Relaxed point defects in ZnInAsSe (R3m)

Each is one defect in a periodic cell, named by the atoms that it adds and removes. Nearby atoms may have rearranged, and its site needn't be the most stable one. Unless it was free, the lattice is the bulk crystal's, which may come from another functional.

One interstitial As atom (As13In12Se12Zn12, charge -1), relaxed in r2SCAN+rVV10:
49
Lattice="-8.346 2.4093 -6.7598 -2.0865 -8.4325 -6.7598 -10.4325 1.2046 6.7598" pbc="T T T"
As -10.515 -5.958 -10.966
In -10.373 -3.5 -10.213
Se -6.154 -3.484 -7.662
Se -10.38 -3.684 -7.558
Se -14.295 -3.549 -7.579
Se -4.355 -7.142 -7.525
Se -8.573 -0.264 -7.427
Zn -8.175 -4.725 -6.924
Zn -16.4 -4.671 -6.818
Zn -12.395 -4.88 -6.723
Zn -10.603 -1.378 -6.687
Zn -8.874 2.281 -6.537
As -8.166 -4.714 -4.54
As -16.612 -4.753 -4.405
As -4.132 -4.747 -4.351
As -14.546 -1.141 -4.366
As -6.21 -1.141 -4.374
As -12.452 -4.824 -4.302
As -10.443 -1.203 -4.278
As -18.742 -1.017 -4.302
As -12.509 2.442 -4.332
In -16.667 -2.33 -3.56
In -6.227 1.296 -3.596
In -6.199 -5.98 -3.458
In -10.224 -5.873 -3.528
In -8.29 -2.373 -3.48
In -14.575 -5.994 -3.417
In -12.525 -2.42 -3.402
In -4.138 -2.345 -3.43
In -14.598 1.26 -3.412
In -10.476 1.202 -3.34
As -9.633 -5.497 -1.03
Se -6.247 1.293 -0.896
Se -17.305 3.419 -0.941
Se -12.514 -2.388 -0.758
Se -4.158 -2.358 -0.779
Se -8.229 -2.304 -0.824
Se -14.496 1.263 -0.763
Se -10.428 1.166 -0.715
Zn -6.196 -3.559 -0.022
Zn -14.621 -3.524 0.001
Zn -10.381 -3.475 0.046
Zn -12.521 -0.007 0.041
Zn -16.688 0.118 -0.028
Zn -8.25 0.053 -0.034
Zn -4.289 0.053 0.008
As -8.275 0.105 2.372
As -12.458 0.025 2.466
In -10.33 -1.021 3.499

One interstitial As atom (As13In12Se12Zn12, charge -3), loosely relaxed in r2SCAN+rVV10:
49
Lattice="-8.346 2.4093 -6.7598 -2.0865 -8.4325 -6.7598 -10.4325 1.2046 6.7598" pbc="T T T"
As -10.452 -6.037 -11.067
In -10.369 -3.597 -10.221
Se -14.558 -3.405 -7.552
Se -4.191 -7.168 -7.542
Se -10.656 -3.615 -7.546
Se -8.287 -0.054 -7.549
Se -7.037 -4.06 -7.269
Zn -4.591 -4.678 -6.786
Zn -6.3 -1.631 -6.796
Zn -10.363 -1.198 -6.761
Zn -12.665 -4.817 -6.713
Zn -8.434 2.35 -6.719
Zn -8.946 -5.171 -6.555
Zn -16.6 -4.458 -6.615
As -14.472 -1.121 -4.501
As -4.155 -4.842 -4.38
As -6.266 -1.183 -4.385
As -12.559 -4.763 -4.274
As -10.43 -1.212 -4.345
As -12.522 2.423 -4.339
As -8.502 -4.912 -4.172
As -16.671 -4.578 -4.185
As -18.555 -1.317 -4.183
In -4.131 -2.388 -3.604
In -14.663 -6.019 -3.461
In -8.341 -2.422 -3.457
In -6.209 1.246 -3.465
In -6.265 -6.007 -3.443
In -10.448 1.195 -3.403
In -10.581 -6.103 -3.267
In -12.524 -2.342 -3.254
In -14.555 1.182 -3.267
In -16.386 -2.239 -2.958
As -14.729 -1.315 -1.065
Se -3.97 -2.295 -0.926
Se -8.143 -2.468 -0.807
Se -6.376 1.005 -0.79
Se -10.418 1.222 -0.753
Se -11.835 -2.427 -0.727
Se -14.331 1.785 -0.723
Se -10.51 -6.067 -0.643
Zn -5.961 -3.428 -0.104
Zn -12.632 -0.055 -0.14
Zn -8.429 -0.127 0.043
Zn -4.141 0.047 0.003
Zn -10.069 -3.72 0.148
As -12.469 0.027 2.313
As -8.327 -0.052 2.48
In -10.455 -1.265 3.294

One interstitial As atom (As13In12Se12Zn12, charge +2, atomic moments summing to 0.6 μB), relaxed in r2SCAN+rVV10:
49
Lattice="-8.346 2.4093 -6.7598 -2.0865 -8.4325 -6.7598 -10.4325 1.2046 6.7598" pbc="T T T"
As -10.358 -5.985 -11.076
In -10.439 -3.584 -10.094
Se -14.62 -3.745 -7.55
Se -6.271 -3.622 -7.644
Se -4.139 -7.213 -7.501
Se -10.419 -3.603 -7.476
Se -8.312 0.016 -7.502
Zn -16.7 -4.911 -6.754
Zn -8.294 -4.788 -6.81
Zn -10.42 -1.168 -6.847
Zn -20.84 -4.809 -6.734
Zn -12.514 -4.83 -6.73
As -14.737 -1.283 -4.564
As -8.289 -4.791 -4.35
As -4.227 -4.795 -4.351
As -6.256 -1.272 -4.353
As -10.682 -1.062 -4.443
As -12.516 2.115 -4.449
As -16.67 -4.939 -4.339
As -12.422 -4.749 -4.319
As -18.86 -1.136 -4.334
In -16.801 -2.483 -3.572
In -3.807 -2.207 -3.529
In -6.292 -6.456 -3.427
In -14.501 -5.916 -3.379
As -6.296 -3.631 -3.368
In -12.688 -2.358 -3.447
In -8.737 -2.229 -3.415
In -14.639 1.029 -3.449
In -10.321 1.267 -3.395
In -10.417 -6.012 -3.304
In -6.236 1.177 -3.334
Se -4.121 -2.381 -0.895
Se -12.579 -2.387 -0.801
Se -8.467 -2.344 -0.779
Se -14.61 1.137 -0.802
Se -10.404 1.23 -0.787
Se -10.406 -6.006 -0.698
Se -6.247 1.212 -0.717
Zn -6.297 -3.633 -0.303
Zn -12.5 0.007 -0.071
Zn -4.138 -0.009 -0.094
Zn -14.666 -3.585 -0.047
Zn -10.512 -3.573 0.013
Zn -16.693 -0.069 -0.05
Zn -8.366 0.027 0.035
As -12.222 0.161 2.329
As -8.23 0.052 2.445
In -10.274 -1.178 3.38

One interstitial As atom (As13In12Se12Zn12, charge -2, atomic moments summing to 0.6 μB), relaxed in r2SCAN+rVV10:
49
Lattice="-8.346 2.4093 -6.7598 -2.0865 -8.4325 -6.7598 -10.4325 1.2046 6.7598" pbc="T T T"
As -10.439 -6.03 -11.069
In -10.362 -3.604 -10.205
Se -8.285 -0.023 -7.551
Se -4.181 -7.204 -7.541
Se -10.626 -3.604 -7.537
Se -14.561 -3.44 -7.531
Se -7.02 -4.026 -7.263
Zn -10.362 -1.182 -6.782
Zn -12.633 -4.801 -6.707
Zn -4.605 -4.835 -6.719
Zn -6.38 -1.541 -6.75
Zn -8.377 2.384 -6.716
Zn -16.579 -4.567 -6.647
Zn -8.952 -5.161 -6.53
As -14.478 -1.126 -4.463
As -10.392 -1.194 -4.371
As -6.26 -1.172 -4.354
As -4.15 -4.851 -4.339
As -12.538 -4.786 -4.275
As -12.502 2.438 -4.349
As -8.478 -4.894 -4.166
As -16.672 -4.629 -4.215
As -18.591 -1.287 -4.214
In -4.132 -2.391 -3.603
In -14.648 -6.013 -3.453
In -6.263 -6.007 -3.418
In -12.472 -2.354 -3.355
In -8.329 -2.414 -3.441
In -10.438 1.204 -3.418
In -6.217 1.251 -3.443
In -10.549 -6.087 -3.258
In -14.551 1.217 -3.343
In -16.435 -2.279 -3.051
As -14.917 -1.474 -1.009
Se -3.996 -2.318 -0.923
Se -8.164 -2.437 -0.789
Se -11.97 -2.347 -0.78
Se -6.351 1.04 -0.774
Se -10.377 1.261 -0.772
Se -14.359 1.626 -0.754
Se -10.459 -6.031 -0.64
Zn -5.99 -3.448 -0.073
Zn -12.522 0.016 -0.1
Zn -8.409 -0.088 0.038
Zn -4.14 0.018 -0.002
Zn -10.14 -3.634 0.116
As -12.464 0.028 2.342
As -8.329 -0.024 2.47
In -10.436 -1.249 3.298

One interstitial In atom (As12In13Se12Zn12, charge +3), loosely relaxed in r2SCAN+rVV10:
49
Lattice="-8.346 2.4093 -6.7598 -2.0865 -8.4325 -6.7598 -10.4325 1.2046 6.7598" pbc="T T T"
As -10.474 -6.052 -11.103
In -10.264 -3.704 -10.113
Se -6.294 -3.633 -7.671
Se -4.157 -7.265 -7.522
Se -14.613 -3.62 -7.471
Se -10.483 -3.601 -7.508
Se -8.368 0.026 -7.526
Zn -16.694 -4.855 -6.771
Zn -8.511 -4.913 -6.769
Zn -20.845 -4.815 -6.765
Zn -10.428 -1.188 -6.756
Zn -12.547 -4.851 -6.746
In -6.246 -3.606 -5.095
As -16.643 -4.875 -4.353
As -14.568 -1.187 -4.361
As -18.8 -1.142 -4.356
As -4.11 -4.865 -4.275
As -12.492 -4.783 -4.333
As -8.378 -4.842 -4.267
As -10.488 -1.173 -4.347
As -6.27 -1.129 -4.274
As -12.513 2.339 -4.346
In -16.685 -2.409 -3.709
In -14.543 -6.008 -3.399
In -12.534 -2.403 -3.402
In -14.604 1.184 -3.403
In -10.447 1.189 -3.356
In -6.248 -6.194 -3.305
In -10.57 -6.106 -3.325
In -8.489 -2.322 -3.302
In -4.023 -2.322 -3.32
In -6.249 1.394 -3.348
Se -12.519 -2.393 -0.77
Se -14.589 1.197 -0.771
Se -10.419 -6.017 -0.723
Se -8.355 -2.413 -0.709
Se -4.172 -2.41 -0.734
Se -10.443 1.198 -0.74
Se -6.27 1.154 -0.744
Zn -14.478 -3.708 -0.044
Zn -10.466 -3.599 -0.014
Zn -6.255 -3.612 -0.01
Zn -12.522 -0.003 0.001
Zn -8.389 -0.005 0.014
Zn -4.153 -0.007 0.005
Zn -16.706 0.161 -0.042
As -12.45 0.039 2.408
As -8.3 0 2.427
In -10.39 -1.166 3.356

One interstitial In atom (As12In13Se12Zn12, charge +1), relaxed in r2SCAN+rVV10:
49
Lattice="-8.346 2.4093 -6.7598 -2.0865 -8.4325 -6.7598 -10.4325 1.2046 6.7598" pbc="T T T"
As -10.41 -6.042 -11.144
In -10.52 -3.681 -10.165
In -9.829 -0.837 -8.705
Se -4.201 -7.246 -7.508
Se -10.617 -3.899 -7.488
Se -14.633 -3.603 -7.53
Se -6.312 -3.59 -7.508
Zn -16.68 -4.791 -6.779
Zn -4.257 -4.839 -6.755
Zn -12.687 -5.017 -6.714
Zn -8.389 -4.828 -6.73
Zn -11.169 -1.571 -6.62
As -16.642 -4.772 -4.367
As -10.491 -1.209 -4.368
As -6.286 -1.137 -4.384
As -12.568 -4.844 -4.308
As -8.332 -4.762 -4.327
As -4.199 -4.808 -4.334
As -14.674 -1.199 -4.315
As -12.482 2.435 -4.325
As -18.827 -1.114 -4.238
In -8.359 -2.364 -3.483
In -10.42 1.211 -3.478
In -6.195 1.268 -3.512
In -14.634 -6.046 -3.383
In -6.28 -6.006 -3.414
In -10.427 -5.892 -3.379
In -16.741 -2.396 -3.383
In -12.578 -2.418 -3.422
In -4.288 -2.408 -3.415
In -14.503 1.176 -3.381
Se -18.057 1.647 -1.104
Se -6.183 1.278 -0.891
Se -12.615 -2.438 -0.768
Se -8.489 -2.333 -0.809
Se -10.454 1.096 -0.805
Se -10.367 -5.87 -0.74
Se -4.554 -2.372 -0.738
Se -14.461 1.216 -0.742
Zn -8.25 0.083 -0.17
Zn -12.453 -7.064 -0.031
Zn -6.551 -3.621 0.038
Zn -12.501 -0.085 0.045
Zn -16.541 0.015 -0.031
Zn -4.226 0.015 0.032
Zn -10.527 -3.524 0.052
As -7.955 0.246 2.217
As -12.475 -0.056 2.515
In -10.01 -0.948 2.911

One interstitial In atom (As12In13Se12Zn12, charge +2, atomic moments summing to 0.7 μB), relaxed in r2SCAN+rVV10:
49
Lattice="-8.346 2.4093 -6.7598 -2.0865 -8.4325 -6.7598 -10.4325 1.2046 6.7598" pbc="T T T"
As -10.385 -6.195 -11.181
In -10.465 -3.834 -10.318
Se -8.151 0.144 -7.717
Se -10.505 -3.774 -7.552
Se -4.178 -7.206 -7.499
Se -14.619 -3.595 -7.52
Se -6.267 -3.589 -7.501
Zn -16.684 -4.797 -6.769
Zn -12.623 -4.908 -6.736
Zn -8.333 -4.803 -6.722
Zn -4.203 -4.799 -6.73
Zn -10.962 -1.486 -6.542
As -16.602 -4.745 -4.355
As -6.409 -1.028 -4.427
As -12.519 -4.839 -4.325
As -8.29 -4.752 -4.32
As -4.151 -4.776 -4.296
As -14.639 -1.157 -4.323
As -10.507 -1.224 -4.253
As -18.793 -1.136 -4.28
As -12.457 2.465 -4.324
In -4.406 -2.283 -3.561
In -14.59 -6.015 -3.369
In -6.245 -5.988 -3.392
In -10.384 -5.878 -3.374
In -16.691 -2.367 -3.375
In -12.613 -2.444 -3.393
In -8.36 -2.377 -3.423
In -14.485 1.217 -3.385
In -10.44 1.209 -3.419
In -6.122 1.319 -3.407
In -1.885 -3.47 -2.415
Se -12.575 -2.413 -0.752
Se -8.418 -2.36 -0.77
Se -4.368 -2.356 -0.792
Se -10.449 1.16 -0.768
Se -6.213 1.257 -0.804
Se -10.405 -5.956 -0.737
Se -14.556 1.227 -0.747
Zn -12.492 -7.158 -0.078
Zn -16.641 0.025 -0.083
Zn -8.301 0.053 -0.095
Zn -10.494 -3.558 0.019
Zn -6.413 -3.616 0.029
Zn -12.528 -0.039 0.014
Zn -4.172 0.035 0.033
As -8.011 0.226 2.296
As -12.484 -0.017 2.479
In -10.039 -0.96 3.082

Se in place of one In atom (As12In11Se13Zn12, charge +1), relaxed in r2SCAN+rVV10:
48
Lattice="-8.346 2.4093 -6.7598 -2.0865 -8.4325 -6.7598 -10.4325 1.2046 6.7598" pbc="T T T"
Zn -10.377 -5.993 -13.402
As -10.39 -5.999 -11.002
In -10.437 -3.545 -10.234
Se -10.433 -3.578 -7.576
Se -4.129 -7.248 -7.491
Se -14.62 -3.625 -7.53
Se -6.278 -3.628 -7.549
Se -8.338 0.045 -7.489
Zn -12.493 -4.823 -6.909
Zn -8.373 -4.848 -6.932
Zn -4.198 -4.829 -6.768
Zn -10.428 -1.184 -6.765
Zn -6.28 -1.225 -6.765
Zn -16.723 -4.812 -6.692
As -12.432 -4.854 -4.454
As -8.393 -4.854 -4.484
As -16.578 -4.867 -4.285
As -4.246 -4.821 -4.345
As -6.298 -1.272 -4.343
As -14.643 -1.234 -4.331
As -10.448 -1.181 -4.345
As -18.756 -1.088 -4.284
As -12.505 2.376 -4.345
Se -10.388 -6.005 -3.612
In -6.203 1.162 -3.478
In -14.503 -6.081 -3.359
In -6.301 -6.08 -3.415
In -16.746 -2.448 -3.441
In -12.502 -2.398 -3.407
In -8.414 -2.428 -3.416
In -4.187 -2.419 -3.419
In -14.588 1.203 -3.409
In -10.397 1.221 -3.418
Se -12.527 -2.434 -0.762
Se -8.361 -2.427 -0.772
Se -4.176 -2.415 -0.773
Se -14.633 1.208 -0.765
Se -10.459 1.186 -0.781
Se -6.226 1.171 -0.821
Se -10.421 -6.02 -0.518
Zn -8.335 0.013 -0.152
Zn -6.26 -3.616 -0.001
Zn -12.559 -0.022 -0.018
Zn -4.149 -0.013 -0.005
Zn -10.446 -3.651 0.07
As -8.331 0.084 2.303
As -12.537 -0.016 2.408
In -10.428 -1.095 3.402

Zn in place of one Se atom (As12In12Se11Zn13, charge +2), loosely relaxed in r2SCAN+rVV10:
48
Lattice="-8.346 2.4093 -6.7598 -2.0865 -8.4325 -6.7598 -10.4325 1.2046 6.7598" pbc="T T T"
As -10.309 -5.954 -11.277
In -10.528 -3.585 -10.204
Se -4.285 -7.201 -7.671
Se -8.378 -0.113 -7.671
Se -10.403 -3.633 -7.56
Se -6.319 -3.653 -7.523
Se -14.454 -3.631 -7.507
Zn -16.249 -5.064 -6.755
Zn -4.199 -4.825 -6.778
Zn -10.478 -1.238 -6.786
Zn -6.275 -1.23 -6.779
Zn -12.362 -4.891 -6.656
Zn -14.611 -1.209 -6.747
Zn -8.408 -4.85 -6.629
Zn -18.837 -3.651 -6.345
As -16.803 -4.779 -4.426
As -4.229 -4.796 -4.37
As -18.796 -1.323 -4.43
As -6.268 -1.273 -4.372
As -10.382 -1.195 -4.374
As -12.487 2.443 -4.376
As -14.597 -1.2 -4.342
As -12.321 -4.896 -4.19
As -8.52 -4.925 -4.136
In -14.562 -5.976 -3.599
In -12.489 -2.413 -3.516
In -4.138 -2.391 -3.46
In -14.602 1.235 -3.519
In -10.404 1.221 -3.532
In -6.297 -5.999 -3.434
In -8.343 -2.464 -3.433
In -16.656 -2.391 -3.409
In -6.282 1.099 -3.445
In -10.448 -6.032 -2.604
Se -12.571 -2.37 -0.842
Se -4.191 -2.42 -0.813
Se -14.599 1.143 -0.842
Se -10.39 1.231 -0.845
Se -6.262 1.244 -0.801
Se -8.284 -2.273 -0.748
Zn -0.485 -0.282 -0.08
Zn -12.497 0.014 -0.065
Zn -10.425 -3.106 0
Zn -4.226 -0.022 -0.028
Zn -8.33 0.173 0.101
As -12.509 0.009 2.344
As -8.323 0.213 2.567
In -10.377 -1.194 3.159

Zn in place of one Se atom (As12In12Se11Zn13, charge -2), relaxed in r2SCAN+rVV10:
48
Lattice="-8.346 2.4093 -6.7598 -2.0865 -8.4325 -6.7598 -10.4325 1.2046 6.7598" pbc="T T T"
As -10.58 -6.108 -10.961
In -10.36 -3.631 -10.257
Se -4.265 -7.246 -7.576
Se -10.407 -3.631 -7.56
Se -6.286 -3.63 -7.605
Se -8.408 -0.078 -7.58
Se -14.466 -3.636 -7.505
Zn -16.776 -4.823 -7.208
Zn -4.197 -4.846 -6.794
Zn -6.293 -1.211 -6.796
Zn -8.345 -4.82 -6.74
Zn -10.436 -1.24 -6.724
Zn -8.495 2.314 -6.657
Zn -12.424 -4.853 -6.588
As -16.697 -4.797 -4.587
As -4.118 -4.818 -4.364
As -14.592 -1.198 -4.35
As -6.235 -1.156 -4.365
As -8.278 -4.785 -4.305
As -10.458 -1.237 -4.294
As -12.557 2.398 -4.293
As -12.22 -5.02 -4.138
In -14.565 -5.963 -3.532
In -12.554 -2.54 -3.491
In -16.708 -2.423 -3.541
In -14.737 1.24 -3.493
In -6.239 1.276 -3.497
In -6.181 -6.012 -3.418
In -8.295 -2.355 -3.418
In -4.185 -2.413 -3.43
In -10.549 1.133 -3.268
In -9.951 -5.742 -2.513
Se -12.599 -2.374 -0.824
Se -4.176 -2.412 -0.767
Se -14.614 1.117 -0.826
Se -6.257 1.234 -0.8
Se -8.291 -2.273 -0.745
Se -10.496 1.17 -0.642
Zn -10.472 -3.678 -0.445
Zn -10.644 -6.138 -0.044
Zn -6.269 -3.62 -0.007
Zn -12.61 -0.053 0.048
Zn -4.201 0.012 0.037
Zn -8.328 0.106 0.167
As -10.414 -3.633 2.176
As -12.534 -0.009 2.456
As -8.372 0.363 2.617
In -10.358 -1.199 3.223

Zn in place of one Se atom (As12In12Se11Zn13, charge -4), loosely relaxed in r2SCAN+rVV10:
48
Lattice="-8.346 2.4093 -6.7598 -2.0865 -8.4325 -6.7598 -10.4325 1.2046 6.7598" pbc="T T T"
As -10.473 -6.049 -11.22
In -10.361 -3.609 -10.303
Se -10.421 -3.655 -7.619
Se -14.482 -3.598 -7.579
Se -6.288 -3.629 -7.605
Se -4.268 -7.236 -7.522
Se -8.402 -0.073 -7.526
Zn -16.771 -4.719 -7.062
Zn -10.442 -1.275 -6.75
Zn -12.499 -4.845 -6.646
Zn -8.346 -4.815 -6.647
Zn -18.786 -3.613 -6.102
As -16.555 -4.858 -4.469
As -4.182 -4.828 -4.362
As -6.276 -1.205 -4.361
As -14.574 -1.184 -4.343
As -10.45 -1.238 -4.32
As -12.55 2.411 -4.318
As -12.139 -5.058 -4.239
As -8.655 -5.001 -4.229
In -16.709 -2.423 -3.559
In -14.446 -5.964 -3.45
In -6.364 -5.95 -3.507
In -12.532 -2.59 -3.521
In -8.336 -2.54 -3.509
In -4.158 -2.397 -3.476
In -14.763 1.287 -3.521
In -6.214 1.269 -3.541
In -10.442 1.194 -3.403
In -10.424 -6.023 -1.953
Se -6.292 1.24 -0.859
Se -12.559 -2.412 -0.831
Se -4.164 -2.401 -0.798
Se -8.269 -2.308 -0.822
Se -14.633 1.172 -0.832
Se -10.502 1.165 -0.754
Zn -12.408 -7.162 -0.345
Zn -10.381 -3.735 -0.33
Zn -14.623 -3.613 -0.033
Zn -6.266 -3.617 -0.01
Zn -16.704 -0.013 -0.032
Zn -12.611 -0.049 -0.022
Zn -4.244 0.029 0.011
Zn -8.362 0.029 0.11
As -10.398 -3.496 2.273
As -12.5 0.003 2.412
As -8.363 0.442 2.517
In -10.293 -1.118 3.302

Zn in place of one Se atom (As12In12Se11Zn13, charge +1, atomic moments summing to 0.5 μB), loosely relaxed in r2SCAN+rVV10:
48
Lattice="-8.346 2.4093 -6.7598 -2.0865 -8.4325 -6.7598 -10.4325 1.2046 6.7598" pbc="T T T"
As -10.278 -5.912 -11.247
In -10.45 -3.531 -10.18
Se -4.32 -7.189 -7.684
Se -8.386 -0.055 -7.605
Se -14.502 -3.673 -7.497
Se -6.328 -3.662 -7.526
Se -10.417 -3.629 -7.531
Zn -16.639 -4.896 -7.036
Zn -4.201 -4.816 -6.778
Zn -14.632 -1.254 -6.763
Zn -10.481 -1.229 -6.761
Zn -6.264 -1.236 -6.78
Zn -12.39 -4.889 -6.604
Zn -8.406 -4.863 -6.639
Zn -18.901 -3.529 -6.435
As -16.748 -4.766 -4.533
As -4.183 -4.799 -4.364
As -6.267 -1.25 -4.363
As -12.493 2.436 -4.363
As -14.579 -1.255 -4.35
As -18.763 -1.178 -4.343
As -10.397 -1.186 -4.346
As -8.441 -4.889 -4.154
As -12.203 -4.969 -4.123
In -14.532 -5.943 -3.643
In -12.481 -2.475 -3.491
In -4.141 -2.385 -3.46
In -6.203 1.146 -3.484
In -14.596 1.169 -3.512
In -10.385 1.241 -3.521
In -6.241 -5.998 -3.414
In -16.68 -2.411 -3.428
In -8.342 -2.431 -3.403
In -10.188 -6.146 -2.559
Se -12.586 -2.367 -0.822
Se -4.205 -2.427 -0.805
Se -14.61 1.128 -0.843
Se -10.401 1.231 -0.837
Se -6.283 1.231 -0.823
Se -8.35 -2.355 -0.725
Zn -12.509 0.012 -0.061
Zn -10.511 -3.383 -0.025
Zn -0.53 -0.226 -0.02
Zn -4.248 -0.018 -0.02
Zn -8.352 0.093 0.054
As -12.508 0.027 2.354
As -8.276 0.191 2.517
In -10.361 -1.106 3.228

Zn in place of one Se atom (As12In12Se11Zn13, charge -1, atomic moments summing to 0.6 μB), loosely relaxed in r2SCAN+rVV10:
48
Lattice="-8.346 2.4093 -6.7598 -2.0865 -8.4325 -6.7598 -10.4325 1.2046 6.7598" pbc="T T T"
As -10.442 -6.029 -11.046
In -10.375 -3.57 -10.222
Se -4.25 -7.239 -7.592
Se -6.31 -3.646 -7.561
Se -8.393 -0.054 -7.587
Se -14.507 -3.656 -7.493
Se -10.412 -3.627 -7.547
Zn -16.774 -4.879 -7.141
Zn -4.196 -4.833 -6.783
Zn -6.284 -1.219 -6.786
Zn -8.376 -4.837 -6.686
Zn -18.922 -3.683 -6.716
Zn -10.448 -1.23 -6.739
Zn -8.557 2.292 -6.724
Zn -12.434 -4.86 -6.613
As -16.692 -4.793 -4.555
As -4.143 -4.816 -4.356
As -14.604 -1.208 -4.352
As -6.245 -1.183 -4.359
As -10.441 -1.222 -4.315
As -12.536 2.413 -4.314
As -12.223 -4.99 -4.154
As -8.337 -4.818 -4.224
In -14.54 -5.961 -3.552
In -12.547 -2.506 -3.495
In -16.71 -2.422 -3.492
In -14.697 1.224 -3.497
In -6.192 1.23 -3.467
In -6.203 -6.011 -3.399
In -8.311 -2.372 -3.403
In -4.165 -2.403 -3.445
In -10.476 1.178 -3.39
In -10.084 -5.861 -2.526
Se -4.187 -2.418 -0.779
Se -12.614 -2.349 -0.829
Se -14.606 1.1 -0.83
Se -6.262 1.227 -0.789
Se -8.341 -2.315 -0.738
Se -10.448 1.199 -0.735
Zn -10.54 -3.648 -0.362
Zn -6.295 -3.633 -0.008
Zn -12.558 -0.016 0.009
Zn -4.205 -0.002 0.022
Zn -8.345 0.086 0.132
As -10.409 -3.621 2.222
As -12.514 0.005 2.423
As -8.345 0.323 2.589
In -10.35 -1.178 3.215

Zn in place of one Se atom (As12In12Se11Zn13, charge -3, atomic moments summing to 0.6 μB), loosely relaxed in r2SCAN+rVV10:
48
Lattice="-8.346 2.4093 -6.7598 -2.0865 -8.4325 -6.7598 -10.4325 1.2046 6.7598" pbc="T T T"
As -10.418 -6.016 -11.267
In -10.389 -3.61 -10.26
Se -4.281 -7.236 -7.567
Se -10.409 -3.661 -7.585
Se -6.293 -3.636 -7.559
Se -8.408 -0.094 -7.577
Se -14.461 -3.617 -7.537
Zn -16.748 -4.732 -7.114
Zn -10.444 -1.268 -6.75
Zn -12.457 -4.867 -6.636
Zn -8.354 -4.823 -6.606
Zn -18.785 -3.614 -6.184
As -16.638 -4.833 -4.499
As -4.185 -4.83 -4.355
As -6.28 -1.21 -4.36
As -14.594 -1.197 -4.335
As -10.439 -1.23 -4.32
As -12.542 2.416 -4.322
As -12.163 -5.045 -4.193
As -8.629 -4.989 -4.166
In -14.491 -5.952 -3.501
In -6.341 -5.962 -3.466
In -12.534 -2.558 -3.508
In -8.337 -2.518 -3.469
In -16.715 -2.428 -3.504
In -4.159 -2.398 -3.477
In -10.415 1.213 -3.463
In -6.232 1.239 -3.502
In -14.743 1.27 -3.512
In -10.429 -6.017 -2.005
Se -12.556 -2.4 -0.825
Se -4.168 -2.405 -0.799
Se -8.273 -2.284 -0.78
Se -14.621 1.17 -0.828
Se -10.466 1.186 -0.785
Se -6.294 1.247 -0.827
Zn -12.435 -7.187 -0.399
Zn -10.382 -3.705 -0.363
Zn -14.61 -3.629 -0.029
Zn -6.266 -3.619 -0.002
Zn -16.711 0.002 -0.034
Zn -12.584 -0.033 -0.035
Zn -4.239 0.023 0.008
Zn -8.361 0.073 0.125
As -10.416 -3.573 2.255
As -12.502 0.01 2.399
As -8.367 0.421 2.564
In -10.314 -1.15 3.247

Zn in place of one As atom (As11In12Se12Zn13, charge +1), relaxed in r2SCAN+rVV10:
48
Lattice="-8.346 2.4093 -6.7598 -2.0865 -8.4325 -6.7598 -10.4325 1.2046 6.7598" pbc="T T T"
In -10.439 -3.647 -10.298
Se -4.244 -7.159 -7.607
Se -10.438 -3.686 -7.625
Se -14.656 -3.646 -7.536
Se -6.308 -3.59 -7.536
Se -8.338 0.049 -7.457
Zn -8.374 -4.881 -6.757
Zn -12.534 -4.823 -6.764
Zn -10.442 -1.268 -6.751
Zn -16.743 -4.82 -6.729
Zn -3.725 -7.404 -5.052
As -18.768 -1.218 -4.35
As -14.583 -1.199 -4.36
As -8.416 -4.902 -4.341
As -17.039 -4.807 -4.308
As -12.625 -4.737 -4.337
As -4.258 -4.748 -4.302
As -10.349 -1.163 -4.337
As -6.233 -1.187 -4.31
As -12.131 2.243 -4.239
In -14.818 -5.962 -3.642
In -10.568 -6.053 -3.497
In -6.329 -6.115 -3.454
In -8.296 -2.495 -3.488
In -16.671 -2.406 -3.424
In -12.463 -2.327 -3.424
In -4.131 -2.313 -3.422
In -14.447 1.186 -3.385
In -9.624 1.178 -3.355
In -6.72 1.191 -3.368
Se -10.472 -5.984 -0.803
Se -4.159 -2.469 -0.782
Se -12.52 -2.38 -0.775
Se -8.342 -2.415 -0.807
Se -10.341 1.204 -0.751
Se -6.21 1.142 -0.709
Se -14.551 1.203 -0.745
Zn -12.553 -7.146 -0.382
Zn -10.429 -3.555 -0.02
Zn -6.286 -3.644 -0.037
Zn -14.64 -3.474 0.03
Zn -16.644 0.002 0.046
Zn -12.445 0.008 0.004
Zn -4.194 -0.109 0.091
Zn -8.296 -0.024 0.068
As -12.424 0.009 2.436
As -8.229 -0.07 2.489
In -10.369 -1.228 3.385

Zn in place of one As atom (As11In12Se12Zn13, charge +3), relaxed in r2SCAN+rVV10:
48
Lattice="-8.346 2.4093 -6.7598 -2.0865 -8.4325 -6.7598 -10.4325 1.2046 6.7598" pbc="T T T"
In -10.387 -3.929 -10.149
Se -4.168 -7.238 -7.481
Se -14.614 -3.615 -7.544
Se -10.454 -3.63 -7.533
Se -6.252 -3.588 -7.498
Se -8.327 -0.039 -7.531
Zn -16.679 -4.827 -6.801
Zn -8.36 -4.767 -6.755
Zn -10.459 -1.194 -6.787
Zn -12.534 -4.784 -6.715
Zn -3.915 -7.38 -4.951
As -8.421 -4.821 -4.351
As -16.743 -4.69 -4.362
As -14.549 -1.175 -4.364
As -10.358 -1.07 -4.366
As -4.095 -4.84 -4.334
As -12.49 -4.724 -4.297
As -18.811 -1.38 -4.336
As -6.291 -1.294 -4.347
As -12.504 2.469 -4.345
In -14.615 -5.966 -3.607
In -10.478 -6.108 -3.482
In -6.308 -5.897 -3.429
In -8.41 -2.443 -3.393
In -4.12 -2.382 -3.427
In -16.622 -2.307 -3.36
In -12.447 -2.297 -3.403
In -14.592 1.18 -3.364
In -10.329 1.292 -3.35
In -5.922 0.984 -3.3
Se -10.433 -6.043 -0.797
Se -12.481 -2.366 -0.768
Se -8.378 -2.444 -0.762
Se -4.198 -2.44 -0.796
Se -6.314 1.228 -0.755
Se -14.557 1.209 -0.74
Se -10.386 1.248 -0.74
Zn -10.455 -3.626 0.004
Zn -6.295 -3.634 -0.027
Zn -14.572 -3.469 0.005
Zn -8.365 -0.065 0.022
Zn -4.287 -0.092 -0.012
Zn -16.627 0.026 -0.001
Zn -12.47 0.011 0.016
As -8.339 -0.105 2.438
As -12.458 0.01 2.441
In -10.454 -1.356 3.309
Zn -10.402 1.16 6.166
